Relaxed point defects in MgS (Fm-3m)

Each is one defect in a periodic cell, named by the atoms that it adds and removes. Nearby atoms may have rearranged, and its site needn't be the most stable one. Unless it was free, the lattice is the bulk crystal's, which may come from another functional.

Si in place of one S atom (Mg27S26Si, charge +2), loosely relaxed in r2SCAN:
54
Lattice="-7.8046 0 7.8046 0 7.8046 7.8046 -7.8046 7.8046 0" pbc="T T T"
Mg -2.612 2.602 0.068
Mg -2.644 0.043 2.607
Mg -5.2 2.608 2.604
S -2.658 2.599 2.61
Mg -0.179 2.592 2.611
Mg -2.601 5.137 2.608
Mg -7.764 5.177 2.587
S -5.209 5.172 2.588
Mg -5.137 7.656 2.581
S -7.807 7.822 2.602
S -7.865 5.213 5.145
Mg -5.23 5.263 5.137
S -5.201 7.917 5.093
S -5.226 2.619 5.168
Mg -2.652 2.594 5.188
S -2.61 5.159 5.225
Mg -0.016 5.198 5.211
S -10.444 7.802 5.19
Mg -7.829 7.811 5.201
S -7.814 10.407 5.193
Mg -7.772 2.618 5.286
Mg -2.611 7.715 5.295
Mg -5.162 10.431 5.374
Mg -5.384 2.758 7.582
S -5.287 5.37 7.647
S -10.444 5.2 7.811
Mg -7.87 5.251 7.763
Mg -2.654 5.252 7.764
Mg -10.44 7.763 7.827
Mg -0.023 7.799 7.813
S -7.857 7.855 7.795
Mg -5.237 7.879 7.753
Mg -7.79 10.422 7.843
S -5.213 10.428 7.849
S -7.844 12.993 7.831
S -7.815 2.622 7.865
S -2.621 7.794 7.854
S -13.033 7.871 7.856
S -10.564 10.415 7.95
Si -11.896 10.868 9.853
Mg -5.352 5.432 10.26
S -7.79 5.133 10.388
S -10.34 7.622 10.449
Mg -7.758 7.726 10.392
S -5.215 7.853 10.395
S -7.717 10.396 10.427
S -10.638 12.811 10.356
Mg -9.955 9.939 10.891
S -7.804 7.798 13.019
Mg -5.22 7.804 13.011
S -13.031 12.963 12.95
Mg -10.449 12.984 13.044
S -10.364 10.376 13.188
Mg -13.038 13.034 15.586

Si in place of one S atom (Mg27S26Si, charge +4), loosely relaxed in r2SCAN:
54
Lattice="-7.8046 0 7.8046 0 7.8046 7.8046 -7.8046 7.8046 0" pbc="T T T"
Mg -2.612 0.099 2.611
Mg -5.208 2.605 2.604
S -2.669 2.616 2.598
Mg -0.23 2.581 2.628
S -5.196 5.149 2.594
Mg -7.709 5.191 2.612
Mg -2.62 5.189 2.615
Mg -5.222 7.587 2.627
S -7.79 7.819 2.617
S -5.208 2.601 5.141
Mg -2.618 2.598 5.124
Mg -5.212 5.191 5.108
S -7.821 5.18 5.219
S -2.635 5.179 5.196
S -10.43 7.792 5.21
Mg -7.826 7.792 5.224
S -5.221 7.815 5.198
Mg -2.622 7.77 5.239
S -7.787 10.4 5.188
Mg -7.838 12.999 5.238
Mg -10.428 5.183 5.319
Mg -5.226 10.384 5.432
Mg -5.489 2.34 7.459
Mg -2.429 5.37 7.634
S -10.446 5.178 7.84
Mg -7.92 5.181 7.83
Mg -10.422 7.708 7.822
S -7.812 7.791 7.826
S -2.642 7.804 7.84
Mg -5.215 7.907 7.817
Mg -7.721 10.401 7.821
Mg -2.625 10.396 7.831
S -7.797 12.98 7.84
Mg -5.218 12.993 7.825
Mg -7.843 15.573 7.821
S -7.841 2.582 7.866
S -5.138 5.051 7.937
S -13.02 7.785 7.861
S -5.197 10.42 7.87
S -10.487 10.457 7.898
Si -11.877 11.482 9.285
S -10.522 12.863 10.345
S -7.828 5.149 10.423
S -10.46 7.785 10.419
Mg -7.812 7.786 10.415
S -5.198 7.866 10.403
S -7.749 10.405 10.413
Mg -5.456 5.54 10.658
Mg -10.063 10.135 10.699
S -7.819 7.799 13.018
S -10.466 10.391 13.046
Mg -7.821 10.397 13.028
S -13.019 12.955 13.033
Mg -13.019 15.593 13.02

Si in place of one S atom (Mg27S26Si, charge +3, atomic moments summing to 0.5 μB), loosely relaxed in r2SCAN:
54
Lattice="-7.8046 0 7.8046 0 7.8046 7.8046 -7.8046 7.8046 0" pbc="T T T"
Mg -2.623 2.599 0.051
Mg -2.639 0.077 2.603
Mg -5.199 2.609 2.598
S -2.667 2.613 2.601
Mg -0.217 2.586 2.619
Mg -7.74 5.183 2.596
S -5.204 5.154 2.598
Mg -2.615 5.161 2.609
Mg -5.21 7.599 2.591
S -7.813 7.819 2.606
S -5.217 2.611 5.143
Mg -2.642 2.599 5.143
S -5.22 7.886 5.125
S -7.857 5.199 5.171
Mg -5.233 5.232 5.168
S -2.627 5.169 5.205
Mg -0.031 5.206 5.22
S -10.445 7.802 5.195
Mg -7.838 7.802 5.212
S -7.81 10.407 5.19
Mg -7.776 2.618 5.275
Mg -10.441 5.189 5.283
Mg -2.63 7.73 5.281
Mg -5.214 10.42 5.419
Mg -5.411 2.584 7.517
Mg -2.591 5.305 7.703
S -10.441 5.189 7.826
Mg -7.859 5.224 7.788
S -5.249 5.244 7.761
Mg -10.435 7.733 7.814
S -7.847 7.834 7.808
Mg -5.234 7.841 7.779
S -2.628 7.803 7.843
Mg -0.032 7.792 7.808
Mg -7.753 10.416 7.832
S -7.835 12.995 7.828
Mg -5.228 13.015 7.802
S -7.822 2.606 7.87
S -13.031 7.857 7.851
S -10.524 10.437 7.909
S -5.21 10.416 7.861
Si -11.753 11.083 9.664
S -10.574 12.863 10.349
S -7.805 5.139 10.405
Mg -5.384 5.491 10.423
S -10.414 7.685 10.43
Mg -7.772 7.739 10.391
S -5.212 7.869 10.401
S -7.708 10.404 10.418
Mg -9.923 9.954 10.876
S -7.826 7.812 13.005
Mg -5.228 7.805 13.011
S -13.031 12.969 12.963
S -10.421 10.385 13.137

Si in place of one S atom (Mg64S63Si, charge -2), relaxed in r2SCAN:
128
Lattice="-10.4061 0 10.4061 0 10.4061 10.4061 -10.4061 10.4061 0" pbc="T T T"
Mg -5.189 2.601 2.601
S -2.596 2.601 2.602
Mg -7.804 5.216 2.602
S -5.203 5.202 2.602
Mg -10.41 7.812 2.602
S -7.804 7.809 2.602
S -10.471 10.34 2.603
Mg -12.999 10.402 2.602
Mg -7.804 2.601 5.217
S -5.203 2.601 5.202
Mg -10.412 5.209 5.21
S -7.804 5.202 5.202
Mg -5.197 5.21 5.209
S -2.608 5.209 5.21
S -10.413 7.797 5.21
Mg -7.804 7.812 5.208
S -5.196 7.799 5.209
Mg -15.603 10.399 5.209
S -13.014 10.399 5.21
Mg -10.386 10.425 5.183
Mg -13 13.007 5.207
S -7.805 10.341 5.268
S -10.473 13.007 5.27
Mg -10.411 2.601 7.814
S -7.804 2.601 7.81
S -10.412 5.209 7.799
Mg -7.804 5.207 7.813
S -5.195 5.209 7.798
S -13.007 7.804 7.805
Mg -10.402 7.803 7.805
S -7.804 7.804 7.805
Mg -5.206 7.805 7.804
S -2.601 7.805 7.805
Mg -18.21 10.402 7.813
S -15.601 10.399 7.798
Mg -13.007 10.408 7.805
S -10.413 10.399 7.812
Mg -7.804 10.401 7.796
S -5.196 10.399 7.81
Mg -15.605 13.007 7.811
S -13.007 13.007 7.805
Mg -10.409 13.007 7.798
S -7.804 13.007 7.8
Mg -13.007 15.607 7.805
S -10.413 15.615 7.811
S -10.469 2.601 10.343
S -7.803 5.267 10.341
S -18.209 10.34 10.341
S -15.541 13.007 10.339
Mg -12.997 2.601 10.401
Mg -15.602 5.209 10.4
S -13.013 5.209 10.4
Mg -10.384 5.181 10.428
Mg -18.21 7.812 10.402
S -15.601 7.797 10.399
Mg -13.007 7.803 10.41
S -10.412 7.81 10.4
Mg -7.804 7.795 10.402
S -5.195 7.812 10.399
Mg -20.791 10.427 10.427
Mg -15.628 10.425 10.426
S -13 10.399 10.399
Mg -10.412 10.399 10.4
S -7.804 10.406 10.407
Mg -5.196 10.4 10.399
S -2.607 10.399 10.4
Mg -13.014 13.007 10.403
S -10.405 13.007 10.407
Mg -7.804 13.007 10.393
S -5.203 13.007 10.407
Mg -15.628 15.589 10.426
S -13 15.615 10.399
Mg -10.412 15.616 10.4
S -7.804 15.608 10.407
Mg -13.007 18.211 10.409
S -10.412 18.205 10.4
Mg -18.207 13.007 10.493
Mg -12.999 5.207 13.008
S -10.471 5.268 13.009
Mg -15.604 7.812 13.007
S -13.007 7.804 13.008
Mg -10.41 7.796 13.008
S -7.804 7.799 13.008
S -15.543 10.34 13.007
Mg -13.015 10.401 13.007
S -10.405 10.406 13.008
Mg -7.804 10.393 13.008
S -5.203 10.406 13.008
Mg -18.211 10.493 13.007
Mg -20.724 13.007 13.012
Si -18.21 13.007 13.008
Mg -15.696 13.008 13.004
S -13.012 13.007 13.008
Mg -10.419 13.007 13.008
S -7.804 13.007 13.008
Mg -18.21 15.521 13.008
Mg -13.015 15.613 13.008
S -10.405 15.608 13.008
S -15.543 15.674 13.007
Mg -15.605 18.202 13.007
S -13.007 18.21 13.008
Mg -18.214 13.007 15.522
Mg -13.008 7.805 15.606
S -10.413 7.811 15.616
Mg -15.63 10.427 15.588
S -13.001 10.399 15.615
Mg -10.413 10.4 15.616
S -7.804 10.406 15.608
Mg -13.017 13.007 15.615
S -10.405 13.007 15.608
Mg -20.792 15.589 15.59
Mg -15.63 15.588 15.588
S -13.001 15.616 15.616
Mg -18.21 18.202 15.614
S -15.602 18.217 15.616
Mg -13.007 18.21 15.606
S -15.545 13.008 15.673
S -18.211 15.674 15.675
Mg -13.007 10.41 18.211
S -10.412 10.399 18.205
Mg -15.603 13.007 18.201
S -13.007 13.007 18.211
Mg -18.21 15.613 18.203
S -15.602 15.616 18.217
Mg -13.007 15.605 18.211
Mg -20.809 18.211 18.211
S -18.21 18.21 18.211
Mg -15.612 18.21 18.211

Si in place of one S atom (Mg64S63Si, atomic moments summing to 0.8 μB), relaxed in r2SCAN:
128
Lattice="-10.4061 0 10.4061 0 10.4061 10.4061 -10.4061 10.4061 0" pbc="T T T"
Mg -5.205 2.601 2.605
S -2.616 2.603 2.595
S -5.203 5.198 2.601
S -7.802 7.763 2.604
Mg -5.187 7.79 2.607
Mg -7.78 10.264 2.626
S -10.398 10.401 2.593
Mg -5.201 0.006 5.205
Mg -7.801 2.601 5.201
S -5.202 2.602 5.204
Mg -10.408 5.212 5.201
S -7.805 5.198 5.204
Mg -5.198 5.195 5.208
S -2.596 5.196 5.202
Mg -13.005 7.81 5.204
S -10.404 7.812 5.197
Mg -7.799 7.79 5.22
S -5.197 7.788 5.209
Mg -2.596 7.798 5.205
S -13.005 10.411 5.199
Mg -10.394 10.421 5.192
S -7.79 10.369 5.225
Mg -5.189 10.394 5.217
Mg -12.995 13.007 5.202
S -10.384 13.008 5.18
Mg -7.713 12.981 5.279
S -7.811 2.603 7.791
S -10.41 5.214 7.793
Mg -7.808 5.214 7.799
S -5.204 5.196 7.81
Mg -15.609 7.809 7.807
S -13.009 7.811 7.803
Mg -10.408 7.811 7.799
S -7.805 7.805 7.805
Mg -5.202 7.798 7.81
S -2.6 7.798 7.806
Mg -0.001 7.8 7.802
S -15.613 10.411 7.808
Mg -13.008 10.408 7.804
S -10.405 10.413 7.799
Mg -7.801 10.395 7.811
S -5.2 10.395 7.816
Mg -2.599 10.404 7.807
Mg -15.611 13.007 7.818
S -13.008 13.008 7.805
Mg -10.405 13.008 7.791
S -7.798 13.006 7.818
Mg -5.183 13.006 7.826
Mg -13.007 15.607 7.805
S -10.403 15.604 7.801
S -10.481 2.607 10.331
Mg -7.897 2.628 10.33
Mg -15.611 5.212 10.404
S -13.02 5.214 10.403
Mg -10.42 5.215 10.392
S -7.819 5.24 10.384
S -15.615 7.812 10.409
Mg -13.014 7.811 10.404
S -10.413 7.822 10.4
Mg -7.81 7.819 10.389
S -5.206 7.797 10.412
Mg -2.604 7.8 10.405
S -18.22 10.4 10.414
Mg -15.62 10.421 10.418
S -13.013 10.413 10.407
Mg -10.412 10.414 10.401
S -7.805 10.41 10.405
Mg -5.201 10.397 10.408
S -2.605 10.397 10.409
Mg -0.004 10.405 10.401
S -15.632 13.008 10.429
Mg -13.021 13.008 10.407
S -10.407 13.007 10.405
Mg -7.808 13.008 10.408
S -5.206 13.008 10.408
Mg -2.623 13.009 10.385
Mg -15.621 15.595 10.417
S -13.011 15.604 10.41
Mg -10.408 15.603 10.404
S -7.804 15.606 10.404
S -10.408 18.2 10.404
Mg -7.809 18.206 10.397
Mg -10.485 2.628 12.915
Mg -13.014 5.214 13.004
S -10.427 5.238 12.993
Mg -7.829 5.345 12.983
S -13.008 7.805 13.008
Mg -10.422 7.819 13.002
S -7.807 7.846 13.005
S -15.588 10.371 13.022
Mg -13.001 10.395 13.011
S -10.407 10.41 13.008
Mg -7.804 10.424 13.008
S -5.202 10.409 13.007
Si -18.211 13.007 13.008
S -12.993 13.006 13.014
Mg -10.404 13.008 13.004
S -7.805 13.008 13.008
S -15.618 15.614 13.016
Mg -13.01 15.614 13.009
S -10.408 15.606 13.008
Mg -7.806 15.591 13.007
Mg -15.6 18.215 13.012
S -13.008 18.211 13.008
Mg -10.415 18.206 13.004
Mg -13.006 20.808 13.006
Mg -15.53 12.981 13.1
S -10.4 7.797 15.606
S -12.996 10.394 15.612
Mg -10.404 10.397 15.611
S -7.805 10.409 15.611
Mg -12.986 13.006 15.63
S -10.404 13.008 15.607
Mg -20.801 15.594 15.597
S -18.202 15.615 15.601
Mg -15.605 15.61 15.614
S -13.004 15.618 15.606
Mg -18.207 18.215 15.619
S -15.607 18.221 15.611
S -15.534 13.002 15.684
S -10.403 10.397 18.207
S -13.008 13.008 18.211
Mg -10.427 13.009 18.189
Mg -18.21 15.614 18.208
S -15.612 15.618 18.214
Mg -13.01 15.611 18.208
S -18.211 18.211 18.211
Mg -18.212 20.808 18.213

Si in place of one S atom (Mg64S63Si, charge -1, atomic moments summing to 0.4 μB), relaxed in r2SCAN:
128
Lattice="-10.4061 0 10.4061 0 10.4061 10.4061 -10.4061 10.4061 0" pbc="T T T"
Mg -10.403 10.404 0.003
Mg -5.204 2.602 2.605
S -2.609 2.601 2.594
Mg -7.805 5.209 2.602
S -5.203 5.206 2.603
Mg -10.412 7.813 2.597
S -7.805 7.81 2.601
S -10.452 10.371 2.592
Mg -7.801 2.602 5.203
S -5.201 2.601 5.206
Mg -10.409 5.213 5.206
S -7.803 5.206 5.203
Mg -5.194 5.203 5.212
S -2.596 5.197 5.206
Mg -13.002 7.81 5.203
S -10.405 7.808 5.202
Mg -7.8 7.813 5.209
S -5.195 7.796 5.211
Mg -2.597 7.8 5.203
Mg -15.6 10.407 5.212
S -13.002 10.412 5.205
Mg -10.383 10.42 5.181
S -7.795 10.37 5.249
Mg -5.207 10.404 5.2
Mg -12.987 13.008 5.197
S -10.385 13.008 5.181
S -7.813 2.601 7.799
Mg -13.008 5.206 7.805
S -10.411 5.211 7.8
Mg -7.807 5.211 7.808
S -5.201 5.197 7.811
Mg -2.602 5.202 7.805
Mg -15.609 7.809 7.81
S -13.008 7.81 7.805
Mg -10.406 7.81 7.799
S -7.805 7.805 7.805
Mg -5.203 7.8 7.81
S -2.602 7.799 7.805
Mg 0 7.8 7.8
S -15.607 10.412 7.81
Mg -13.008 10.407 7.805
S -10.409 10.412 7.799
Mg -7.803 10.398 7.801
S -5.198 10.398 7.81
Mg -2.602 10.403 7.804
Mg -15.616 13.008 7.826
S -13.008 13.008 7.805
Mg -10.4 13.008 7.784
S -7.797 13.008 7.811
Mg -5.188 13.007 7.825
S -10.408 15.603 7.799
S -10.484 2.601 10.329
Mg -7.902 2.6 10.394
Mg -15.606 5.212 10.403
S -13.013 5.211 10.401
Mg -10.402 5.205 10.41
S -7.815 5.239 10.361
S -15.61 7.808 10.407
Mg -13.013 7.81 10.406
S -10.415 7.812 10.398
Mg -7.81 7.796 10.401
S -5.204 7.801 10.408
Mg -2.607 7.8 10.406
S -18.221 10.368 10.359
Mg -15.632 10.419 10.428
S -13.013 10.412 10.404
Mg -10.415 10.406 10.397
S -7.807 10.403 10.406
Mg -5.201 10.397 10.404
S -2.608 10.398 10.401
S -15.631 13.007 10.428
Mg -13.028 13.008 10.413
S -10.408 13.007 10.404
Mg -7.809 13.008 10.407
S -5.208 13.008 10.411
Mg -2.622 13.008 10.391
Mg -15.632 15.596 10.429
S -13.014 15.603 10.404
Mg -10.416 15.608 10.397
S -7.807 15.612 10.406
S -10.415 18.202 10.398
Mg -10.422 2.603 12.911
Mg -13.005 5.211 13.006
S -10.453 5.24 12.998
Mg -15.604 7.812 13.012
S -13.008 7.805 13.008
Mg -10.412 7.797 13.003
S -7.805 7.8 13.008
Mg -18.209 10.429 13.006
S -15.562 10.37 13.018
Mg -13.01 10.398 13.009
S -10.406 10.403 13.005
Mg -7.805 10.4 13.008
S -5.203 10.403 13.01
Si -18.211 13.008 13.008
S -13.001 13.007 13.016
Mg -10.405 13.008 13.004
S -7.805 13.008 13.008
Mg -18.212 15.587 13.01
S -15.564 15.644 13.018
Mg -13.01 15.617 13.01
S -10.406 15.612 13.006
Mg -15.604 18.202 13.013
S -13.008 18.211 13.008
Mg -13.005 20.804 13.006
Mg -15.594 13.006 13.105
S -10.405 7.802 15.608
S -13.002 10.398 15.614
Mg -10.409 10.397 15.612
S -7.802 10.404 15.609
Mg -18.114 13.009 15.622
Mg -12.987 13.008 15.625
S -10.401 13.008 15.604
Mg -20.79 15.597 15.587
Mg -15.613 15.611 15.606
S -13.003 15.617 15.615
Mg -18.206 18.203 15.615
S -15.601 18.219 15.618
S -15.531 13.008 15.687
S -18.201 15.647 15.657
S -10.412 10.398 18.205
S -13.008 13.008 18.211
Mg -10.421 13.008 18.19
Mg -18.209 15.617 18.209
S -15.604 15.617 18.216
S -18.211 18.211 18.211
Mg -18.213 20.804 18.213
Mg -18.216 18.218 20.806

Si in place of one S atom (Mg64S63Si, charge +1, atomic moments summing to 1.3 μB), relaxed in r2SCAN:
128
Lattice="-10.4061 0 10.4061 0 10.4061 10.4061 -10.4061 10.4061 0" pbc="T T T"
Mg -5.204 5.202 0.001
S -2.646 2.602 2.6
Mg -0.184 2.602 2.602
S -5.207 5.199 2.601
Mg -2.619 5.214 2.602
S -7.805 7.76 2.602
Mg -5.192 7.788 2.602
Mg -7.805 10.222 2.602
S -10.399 10.413 2.602
Mg -5.205 0.002 5.201
S -5.207 2.602 5.2
Mg -2.62 2.602 5.212
Mg -10.405 5.202 5.202
S -7.805 5.199 5.199
Mg -5.205 5.202 5.201
S -2.602 5.201 5.201
Mg -0.004 5.207 5.207
Mg -13.008 7.804 5.208
S -10.404 7.805 5.201
Mg -7.805 7.788 5.214
S -5.205 7.804 5.201
Mg -2.602 7.805 5.207
S -13.008 10.408 5.202
Mg -10.41 10.402 5.207
S -7.805 10.414 5.195
Mg -5.2 10.403 5.207
S -10.401 13.008 5.198
Mg -7.805 13.008 5.387
S -7.807 2.602 7.759
Mg -5.194 2.602 7.786
Mg -13.008 5.206 7.805
S -10.404 5.201 7.804
Mg -7.805 5.214 7.788
S -5.205 5.201 7.804
Mg -2.602 5.209 7.805
Mg -15.605 7.804 7.805
S -13.008 7.804 7.805
Mg -10.411 7.805 7.805
S -7.805 7.805 7.805
Mg -5.199 7.805 7.805
S -2.602 7.805 7.805
Mg -0.005 7.805 7.805
S -15.611 10.408 7.804
Mg -13.008 10.4 7.805
S -10.405 10.408 7.805
Mg -7.805 10.395 7.821
S -5.206 10.408 7.805
Mg -2.602 10.403 7.805
S -13.008 13.008 7.805
Mg -10.415 13.008 7.823
S -7.803 13.007 7.85
Mg -5.19 13.008 7.82
S -10.405 15.607 7.805
Mg -7.805 15.62 7.822
Mg -7.805 2.602 10.222
S -10.397 2.601 10.415
S -13.008 5.201 10.409
Mg -10.41 5.206 10.403
S -7.804 5.196 10.414
Mg -5.2 5.207 10.402
S -15.611 7.805 10.408
Mg -13.008 7.804 10.402
S -10.404 7.805 10.408
Mg -7.805 7.821 10.395
S -5.205 7.805 10.408
Mg -2.602 7.805 10.401
S -18.21 10.413 10.413
Mg -15.606 10.402 10.402
S -13.007 10.408 10.408
Mg -10.405 10.408 10.408
S -7.805 10.41 10.41
Mg -5.204 10.407 10.407
S -2.602 10.408 10.408
Mg -0.004 10.403 10.403
S -15.615 13.008 10.411
Mg -12.99 13.008 10.397
S -10.403 13.007 10.41
Mg -7.805 13.008 10.42
S -5.208 13.008 10.411
Mg -2.617 13.008 10.393
S -13.007 15.607 10.408
Mg -10.405 15.608 10.408
S -7.805 15.605 10.41
S -10.404 18.21 10.408
Mg -7.805 18.194 10.395
S -10.399 5.196 13.009
Mg -7.805 5.387 13.008
S -13.008 7.805 13.008
Mg -10.417 7.822 13.007
S -7.805 7.849 13.007
Mg -5.193 7.822 13.008
S -15.617 10.414 13.007
Mg -12.991 10.395 13.008
S -10.402 10.41 13.008
Mg -7.805 10.42 13.008
S -5.207 10.41 13.007
Mg -2.619 10.396 13.008
Si -18.211 13.008 13.008
Mg -15.425 13.008 13.008
S -12.963 13.007 13.009
Mg -10.392 13.008 13.007
S -7.805 13.008 13.008
Mg -5.217 13.008 13.008
S -15.616 15.602 13.007
Mg -12.991 15.62 13.008
S -10.402 15.605 13.008
Mg -7.805 15.595 13.008
S -13.008 18.211 13.008
Mg -10.417 18.193 13.007
S -10.404 7.805 15.607
Mg -7.805 7.822 15.62
S -13.007 10.408 15.607
Mg -10.405 10.407 15.608
S -7.805 10.41 15.605
S -15.619 13.008 15.6
Mg -12.992 13.007 15.623
S -10.402 13.008 15.604
Mg -7.804 13.008 15.595
S -18.212 15.602 15.602
Mg -15.606 15.613 15.613
S -13.008 15.607 15.607
S -15.611 18.212 15.608
S -10.404 10.408 18.211
Mg -7.805 10.395 18.194
S -13.008 13.008 18.211
Mg -10.42 13.008 18.195
S -15.611 15.607 18.211
S -18.211 18.211 18.211
